Relaxed structures from a DFT study of CNH adsorbed on Si-terminated TaSi2(10-12)

They can include metastable forms and reference structures, such as a clean host or a free molecule. Learned potentials proposed many of the starting structures, and made any amorphous part.

A slab (CHNSi60Ta27), relaxed in rev-vdW-DF2 with the first 45 atoms held:
90
Lattice="14.3049 0 0 -4.6427 10.6756 0 0 0 22.5" pbc="T T F"
Si 10.787 1.638 6
Si 6.519 2.264 6.038
Si -0.298 5.197 6
Si 9.74 5.822 6.038
Si 2.923 8.755 6
Si -1.344 9.381 6.038
Si 13.721 0.529 6.488
Si 2.636 4.087 6.488
Si 5.857 7.646 6.488
Ta 8.317 0.564 6.88
Si 4.068 1.101 6.86
Ta 11.538 4.123 6.88
Si 7.289 4.66 6.86
Ta 0.454 7.681 6.88
Si 10.509 8.218 6.86
Ta 0.257 3.004 7.31
Ta 3.478 6.563 7.31
Ta 6.698 10.121 7.31
Ta 1.67 0.107 7.74
Ta 4.891 3.665 7.74
Ta 8.112 7.224 7.74
Si 9.069 3.049 7.759
Si -2.015 6.607 7.759
Si 1.205 10.166 7.759
Si 12.182 1.921 8.132
Si 1.098 5.48 8.132
Si 4.319 9.038 8.132
Si 6.761 2.045 8.581
Si 2.493 2.671 8.62
Si 9.981 5.604 8.581
Si 5.714 6.229 8.62
Si -1.103 9.162 8.581
Si 8.935 9.788 8.62
Si 9.695 0.936 9.069
Si -1.389 4.494 9.069
Si 1.831 8.053 9.069
Si 0.042 1.508 9.442
Si 3.263 5.067 9.442
Si 6.483 8.625 9.442
Ta 4.291 0.971 9.461
Ta 7.512 4.53 9.461
Ta 10.733 8.088 9.461
Ta 10.536 3.411 9.891
Ta -0.548 6.97 9.891
Ta 2.672 10.528 9.891
Ta 11.944 0.508 10.293
Si 5.058 3.45 10.345
Ta 0.858 4.057 10.316
Si 8.267 7.002 10.31
Ta 4.09 7.625 10.311
Si -2.822 10.552 10.304
Si 8.184 2.326 10.701
Si 11.394 5.886 10.693
Si 0.324 9.432 10.688
Si 2.745 2.444 11.131
Si 12.776 3.059 11.155
Si 5.95 6.031 11.246
Si 1.702 6.621 11.177
Si 9.145 9.575 11.248
Si 4.904 10.196 11.171
Si 5.669 1.315 11.676
Si 8.864 4.904 11.726
Si -2.217 8.467 11.717
Ta 0.288 1.393 12.028
Ta 6.735 8.541 12.014
Ta 3.531 4.892 12.109
Si 10.406 1.907 12.198
Si -0.716 5.51 12.172
Si 2.536 9.031 12.215
Ta 3.316 0.189 12.369
Ta 9.762 7.347 12.382
Ta 6.544 3.801 12.494
Ta 7.913 0.92 12.842
Ta 11.14 4.469 12.833
Ta 0.056 8.014 12.825
Si 12.235 0.293 12.934
Si 1.067 3.839 12.992
Si 4.333 7.376 12.959
Si 7.418 6.288 13.232
Si -3.725 9.756 13.244
Si 3.008 2.48 13.533
Si 12.856 2.723 13.569
Si 8.932 3.283 13.635
Si 1.649 6.178 13.604
Si -2.215 6.868 13.623
Si 4.887 9.736 13.578
Si 1 10.408 13.619
C 4.488 3.815 13.689
N 5.592 3.53 14.338
H 5.634 2.955 15.185

A slab (CHNSi60Ta27), relaxed in rev-vdW-DF2 with the first 45 atoms held:
90
Lattice="14.3049 0 0 -4.6427 10.6756 0 0 0 22.5" pbc="T T F"
Si 10.787 1.638 6
Si 6.519 2.264 6.038
Si -0.298 5.197 6
Si 9.74 5.822 6.038
Si 2.923 8.755 6
Si -1.344 9.381 6.038
Si 13.721 0.529 6.488
Si 2.636 4.087 6.488
Si 5.857 7.646 6.488
Ta 8.317 0.564 6.88
Si 4.068 1.101 6.86
Ta 11.538 4.123 6.88
Si 7.289 4.66 6.86
Ta 0.454 7.681 6.88
Si 10.509 8.218 6.86
Ta 0.257 3.004 7.31
Ta 3.478 6.563 7.31
Ta 6.698 10.121 7.31
Ta 1.67 0.107 7.74
Ta 4.891 3.665 7.74
Ta 8.112 7.224 7.74
Si 9.069 3.049 7.759
Si -2.015 6.607 7.759
Si 1.205 10.166 7.759
Si 12.182 1.921 8.132
Si 1.098 5.48 8.132
Si 4.319 9.038 8.132
Si 6.761 2.045 8.581
Si 2.493 2.671 8.62
Si 9.981 5.604 8.581
Si 5.714 6.229 8.62
Si -1.103 9.162 8.581
Si 8.935 9.788 8.62
Si 9.695 0.936 9.069
Si -1.389 4.494 9.069
Si 1.831 8.053 9.069
Si 0.042 1.508 9.442
Si 3.263 5.067 9.442
Si 6.483 8.625 9.442
Ta 4.291 0.971 9.461
Ta 7.512 4.53 9.461
Ta 10.733 8.088 9.461
Ta 10.536 3.411 9.891
Ta -0.548 6.97 9.891
Ta 2.672 10.528 9.891
Ta 11.946 0.512 10.301
Si 5.043 3.449 10.321
Ta 0.864 4.08 10.312
Si 8.265 6.997 10.312
Ta 4.092 7.626 10.307
Si -2.814 10.559 10.305
Si 8.191 2.324 10.688
Si 11.394 5.885 10.694
Si 0.306 9.439 10.687
Si 12.771 3.079 11.168
Si 1.692 6.638 11.187
Si 4.918 10.195 11.17
Si 2.705 2.475 11.313
Si 5.925 6.003 11.271
Si 9.123 9.557 11.254
Si 5.698 1.308 11.626
Si 8.874 4.925 11.716
Si -2.224 8.478 11.735
Ta 0.279 1.384 12.016
Ta 3.49 4.974 12.02
Ta 6.711 8.504 12.043
Si 10.39 1.921 12.192
Si -0.697 5.509 12.222
Si 2.523 9.092 12.176
Ta 3.307 0.234 12.391
Ta 6.575 3.754 12.381
Ta 9.756 7.341 12.39
Ta 7.91 0.931 12.839
Ta 11.138 4.47 12.832
Ta 0.063 8.054 12.82
Si 12.206 0.259 12.944
Si 0.881 3.757 12.967
Si 4.261 7.456 12.961
Si -3.734 9.773 13.236
Si 4.305 2.65 13.332
Si 7.349 6.191 13.265
Si 12.741 2.606 13.582
Si 8.882 3.324 13.622
Si -2.214 6.878 13.636
Si 4.92 9.814 13.585
Si 0.973 10.465 13.635
Si 1.927 6.528 13.734
C 2.211 4.661 13.893
N 3.463 4.09 14.171
H 4.068 4.611 14.818
